Relaxed structures from a DFT study of interstitial B in Ta2O5 (C2/c)

They can include metastable forms and reference structures, such as a clean host or a free molecule. Learned potentials proposed many of the starting structures, and made any amorphous part.

A periodic cell (BO50Ta20, charge +3), relaxed in DD-RSH-CAM:
71
Lattice="6.4114 -7.3006 0.0282 -7.7548 -2.4335 5.341 -5.068 -7.3006 -5.3974" pbc="T T T"
Ta -0.752 -13.49 -4.259
O -5.388 -6.762 -4.108
Ta -3.6 -11.01 -3.964
Ta -3.582 -6.09 -4.003
O -1.784 -14.938 -3.417
O -1.713 -10.158 -3.365
O 2.163 -11.94 -2.822
O -4.228 -9.51 -2.805
O -7.13 -9.937 -2.649
O -0.811 -7.579 -2.599
O -0.472 -12.746 -2.26
O -3.161 -11.896 -2.084
O 3.106 -9.419 -2.06
O -3.279 -6.994 -2.06
Ta -7.953 -8.583 -1.515
Ta -1.466 -6.115 -1.458
O -6.045 -12.711 -1.38
Ta -1.446 -10.914 -1.424
O 0.351 -10.336 -1.359
O -6.057 -7.507 -1.402
B -6.063 -6.095 -1.389
O 0.316 -5.433 -1.353
Ta -4.263 -13.402 -1.303
Ta 2.178 -10.901 -1.311
Ta -4.21 -8.54 -1.279
Ta 2.061 -6.11 -1.247
O -2.436 -14.284 -0.696
O -8.85 -11.845 -0.735
O -2.459 -9.402 -0.701
O -2.555 -4.6 -0.676
O 4.002 -6.981 -0.623
O -5.254 -5.456 -0.476
O -4.912 -14.87 -0.18
O -5.009 -9.918 -0.171
O 1.48 -7.604 -0.148
O 1.508 -2.734 -0.124
O -7.851 -9.486 0.042
O -1.522 -2.227 0.038
O -7.894 -14.327 0.107
O -1.479 -11.912 0.103
O -1.472 -7.063 0.094
O -3.951 -12.479 0.617
O -10.339 -10.089 0.593
O -4.016 -2.867 0.628
O -3.937 -7.626 0.658
O 2.486 -5.237 0.683
Ta -8.524 -10.984 1.204
Ta -8.549 -6.112 1.188
Ta -2.109 -3.673 1.22
O -6.735 -11.605 1.28
O -0.345 -9.188 1.332
Ta -2.119 -8.503 1.277
O -6.742 -6.747 1.326
O -0.323 -4.318 1.327
Ta -4.967 -10.943 1.363
Ta 1.432 -8.558 1.406
Ta -4.964 -6.159 1.509
O -9.537 -7.646 1.948
O -3.127 -10.066 1.992
O -3.139 -5.205 1.98
O -5.591 -4.591 2.49
O -5.601 -9.497 2.555
O 0.811 -7.077 2.556
O -8.552 -5.15 2.749
O -2.139 -7.56 2.827
O -4.661 -6.984 3.275
O -4.589 -2.108 3.334
Ta -2.739 -10.981 3.868
Ta -2.735 -6.062 3.942
O -0.986 -10.315 4.028
Ta -5.63 -3.706 4.11

A periodic cell (BO50Ta20, net moment 1 μB), relaxed in DD-RSH-CAM:
71
Lattice="6.4114 -7.3006 0.0282 -7.7548 -2.4335 5.341 -5.068 -7.3006 -5.3974" pbc="T T T"
Ta -0.849 -13.385 -4.154
O -5.568 -7.127 -4.133
Ta -3.617 -11.012 -3.967
Ta -3.529 -6.12 -3.753
O -1.82 -14.925 -3.366
O -1.862 -10.023 -3.357
B -4.73 -7.961 -3.418
O -4.52 -9.271 -3.096
O 2.05 -12.006 -2.717
O -0.809 -12.424 -2.618
O -7.198 -9.95 -2.637
O -0.731 -7.513 -2.574
O -3.32 -11.774 -2.06
O 3.119 -9.423 -2.026
O -3.063 -6.853 -1.827
Ta -1.522 -10.937 -1.465
Ta -7.844 -8.516 -1.468
O 0.305 -10.301 -1.381
O -6.082 -12.746 -1.338
O -6.111 -7.806 -1.289
Ta 2.169 -6.122 -1.302
Ta -1.335 -6.018 -1.346
O 0.447 -5.351 -1.328
Ta -4.351 -13.517 -1.172
Ta 2.081 -10.898 -1.237
Ta -4.248 -8.316 -1.212
O -2.456 -14.278 -0.671
O -8.837 -11.876 -0.7
O -2.443 -9.352 -0.724
O 3.942 -6.984 -0.699
O -2.416 -4.512 -0.668
O -4.912 -9.964 -0.211
O -4.959 -14.934 -0.093
O 1.48 -7.565 -0.115
O -4.921 -5.094 -0.1
O 1.496 -2.718 -0.099
O -7.84 -14.42 0.077
O -1.495 -11.905 0.079
O -7.851 -9.491 0.075
O -1.479 -2.184 0.077
O -1.354 -7.018 0.178
O -3.957 -12.511 0.634
O -10.277 -10.089 0.592
O -3.963 -2.765 0.646
O -3.926 -7.576 0.656
O 2.452 -5.224 0.685
Ta -8.501 -10.932 1.238
Ta -2.087 -8.524 1.238
Ta -8.509 -6.104 1.192
Ta -2.128 -3.66 1.231
O -6.721 -11.616 1.28
Ta -4.943 -10.932 1.317
O -0.329 -9.21 1.342
O -6.733 -6.73 1.315
O -0.345 -4.319 1.336
Ta 1.444 -8.514 1.448
Ta -4.965 -6.039 1.452
O -3.121 -10.064 1.968
O -9.489 -7.631 2
O -3.102 -5.191 2.031
O -5.613 -9.481 2.484
O 0.788 -7.066 2.599
O -5.587 -4.609 2.586
O -8.551 -5.117 2.731
O -2.127 -7.567 2.78
O -4.595 -6.988 3.337
O -4.625 -2.115 3.336
Ta -2.79 -10.966 3.896
Ta -2.785 -6.085 3.937
O -0.997 -10.323 4.031
Ta -5.614 -3.619 4.148

A periodic cell (BO50Ta20, charge -1), relaxed in DD-RSH-CAM:
71
Lattice="6.4114 -7.3006 0.0282 -7.7548 -2.4335 5.341 -5.068 -7.3006 -5.3974" pbc="T T T"
Ta -0.831 -13.396 -4.149
Ta -3.611 -11.009 -3.951
O -5.684 -7.175 -4.01
Ta -3.558 -6.174 -3.744
O -1.871 -14.919 -3.356
O -1.853 -10.024 -3.361
B -4.668 -7.969 -3.449
O -4.491 -9.301 -3.06
O 2.052 -11.987 -2.711
O -7.189 -9.936 -2.652
O -0.814 -12.41 -2.616
O -0.717 -7.515 -2.58
O -3.327 -11.783 -2.055
O 3.127 -9.405 -2.026
O -3.062 -6.847 -1.842
Ta -1.519 -10.943 -1.466
Ta -7.837 -8.508 -1.479
O 0.299 -10.293 -1.375
Ta -1.337 -6.012 -1.372
O -6.083 -12.748 -1.332
Ta 2.081 -10.9 -1.252
O -6.123 -7.785 -1.263
Ta 2.164 -6.117 -1.287
O 0.445 -5.342 -1.337
Ta -4.362 -13.541 -1.156
Ta -4.273 -8.315 -1.239
O -2.466 -14.286 -0.665
O -8.827 -11.883 -0.713
O -2.439 -9.348 -0.73
O 3.945 -6.98 -0.692
O -2.419 -4.509 -0.675
O -4.911 -9.963 -0.206
O -4.984 -14.954 -0.088
O 1.473 -7.565 -0.116
O -4.925 -5.08 -0.095
O 1.494 -2.707 -0.088
O -7.847 -14.418 0.071
O -1.498 -11.913 0.078
O -7.801 -9.5 0.056
O -1.475 -2.186 0.065
O -1.354 -7.011 0.158
O -3.957 -12.518 0.642
O -10.183 -10.086 0.551
O -3.926 -7.56 0.646
O 2.431 -5.223 0.681
O -3.96 -2.755 0.653
Ta -8.491 -10.927 1.223
Ta -2.094 -8.516 1.213
Ta -8.517 -6.114 1.199
Ta -2.127 -3.657 1.222
O -6.705 -11.624 1.272
Ta -4.941 -10.931 1.319
O -0.34 -9.203 1.338
O -6.731 -6.723 1.318
O -0.348 -4.313 1.332
Ta 1.444 -8.517 1.453
Ta -4.965 -6.035 1.453
O -3.112 -10.056 1.966
O -9.463 -7.64 1.995
O -3.097 -5.185 2.025
O -5.607 -9.479 2.497
O 0.756 -7.075 2.61
O -5.58 -4.608 2.595
O -8.544 -5.11 2.731
O -2.132 -7.562 2.764
O -4.598 -6.989 3.335
O -4.627 -2.118 3.331
Ta -2.791 -10.958 3.889
Ta -2.785 -6.091 3.932
O -0.999 -10.311 4.047
Ta -5.613 -3.617 4.166

A periodic cell (BO50Ta20, charge +2, net moment 1 μB), relaxed in DD-RSH-CAM:
71
Lattice="6.4114 -7.3006 0.0282 -7.7548 -2.4335 5.341 -5.068 -7.3006 -5.3974" pbc="T T T"
Ta -0.745 -13.489 -4.276
O -5.387 -6.771 -4.091
Ta -3.6 -11.012 -3.96
Ta -3.578 -6.09 -3.997
O -1.791 -14.941 -3.41
O -1.719 -10.154 -3.365
O 2.159 -11.929 -2.826
O -4.229 -9.51 -2.799
O -7.118 -9.921 -2.64
O -0.809 -7.579 -2.589
O -0.501 -12.749 -2.271
O -3.174 -11.892 -2.078
O 3.088 -9.424 -2.055
O -3.282 -6.992 -2.052
Ta -7.963 -8.58 -1.514
Ta -1.458 -6.11 -1.455
O -6.06 -12.728 -1.373
Ta -1.454 -10.917 -1.421
O 0.345 -10.332 -1.361
O -6.071 -7.51 -1.411
B -6.084 -6.097 -1.407
O 0.318 -5.415 -1.357
Ta -4.292 -13.395 -1.299
Ta 2.164 -10.918 -1.294
Ta -4.212 -8.538 -1.274
Ta 2.079 -6.072 -1.271
O -2.452 -14.282 -0.699
O -8.853 -11.842 -0.712
O -2.46 -9.4 -0.71
O -2.56 -4.607 -0.664
O 4.007 -6.985 -0.623
O -5.27 -5.45 -0.525
O -4.914 -14.88 -0.179
O -5.019 -9.912 -0.168
O 1.494 -7.582 -0.146
O 1.5 -2.728 -0.109
O -7.861 -9.48 0.047
O -1.521 -2.231 0.038
O -7.879 -14.325 0.14
O -1.503 -11.892 0.106
O -1.455 -7.066 0.092
O -3.988 -12.469 0.601
O -10.343 -10.09 0.61
O -3.905 -7.64 0.645
O -4.013 -2.862 0.637
O 2.485 -5.235 0.702
Ta -8.531 -10.981 1.207
Ta -8.536 -6.136 1.177
Ta -2.116 -3.683 1.244
O -6.742 -11.596 1.285
O -0.334 -9.194 1.321
Ta -2.109 -8.508 1.281
O -6.806 -6.751 1.278
O -0.322 -4.316 1.333
Ta -4.967 -10.947 1.364
Ta 1.439 -8.538 1.396
Ta -4.95 -6.171 1.471
O -3.13 -10.068 1.983
O -9.554 -7.665 1.96
O -3.071 -5.187 2.035
O -5.597 -4.628 2.529
O -5.597 -9.484 2.551
O 0.802 -7.075 2.557
O -8.563 -5.153 2.748
O -2.118 -7.572 2.828
O -4.591 -2.111 3.336
O -4.591 -6.993 3.38
Ta -2.743 -11.007 3.86
Ta -2.781 -6.074 3.939
O -0.992 -10.317 4.025
Ta -5.638 -3.708 4.101

A periodic cell (BO50Ta20, charge +1), relaxed in DD-RSH-CAM:
71
Lattice="6.4114 -7.3006 0.0282 -7.7548 -2.4335 5.341 -5.068 -7.3006 -5.3974" pbc="T T T"
O 1.08 -13.666 -4.073
Ta -0.901 -13.458 -4.1
Ta -3.671 -10.951 -3.946
Ta -3.193 -6.298 -3.689
O -1.796 -10.092 -3.378
O -1.767 -14.961 -3.35
O 1.948 -11.796 -3.055
O -4.285 -9.481 -2.843
O -7.241 -10.001 -2.653
O -0.939 -7.554 -2.682
O -0.869 -12.442 -2.574
O -3.341 -11.863 -2.039
O 3.14 -9.444 -1.984
O -3.411 -7.021 -1.822
Ta -1.459 -10.922 -1.482
Ta -1.557 -6.05 -1.542
O -6.064 -12.744 -1.4
O 0.324 -10.274 -1.374
Ta -7.906 -8.563 -1.448
O -6.133 -7.887 -1.396
O 0.347 -5.451 -1.359
Ta 2.088 -10.966 -1.32
Ta -4.264 -13.389 -1.219
Ta -4.392 -8.604 -1.223
Ta 2.067 -6.046 -1.245
O -2.514 -4.505 -0.767
O -2.515 -14.324 -0.663
O -8.853 -11.894 -0.709
O -2.499 -9.445 -0.678
O 4.024 -6.909 -0.62
O -4.916 -5.142 -0.187
O -5.012 -10.038 -0.109
O 1.467 -2.722 -0.12
O 1.505 -7.52 -0.037
O -5.153 -14.741 0.113
O -1.418 -11.906 0.054
O -7.863 -9.548 0.072
O -1.496 -7.065 0.125
O -1.483 -2.136 0.101
O -7.556 -14.199 0.27
O -10.327 -10.136 0.567
O -4.002 -2.786 0.591
O -3.899 -12.464 0.661
O -4.001 -7.683 0.685
O 2.549 -5.162 0.685
B -6.358 -14.687 0.887
Ta -8.459 -11.065 1.185
Ta -2.093 -8.459 1.17
Ta -8.44 -5.994 1.218
Ta -2.134 -3.606 1.171
O -0.344 -9.237 1.309
O -6.699 -6.753 1.288
O -0.364 -4.311 1.295
O -6.703 -11.664 1.366
Ta 1.396 -8.573 1.442
Ta -4.937 -6.108 1.38
Ta -4.911 -10.96 1.477
O -9.411 -7.529 1.874
O -3.148 -10.072 2.034
O -3.089 -5.216 2.017
O -5.603 -4.63 2.514
O -5.628 -9.516 2.592
O 0.799 -7.13 2.671
O -2.132 -7.596 2.824
O -8.489 -5.062 2.781
O -4.624 -2.151 3.33
O -4.593 -6.961 3.362
Ta -2.757 -6.081 3.828
Ta -2.758 -10.879 3.904
O -0.977 -10.275 4.049
Ta -5.637 -3.702 4.072
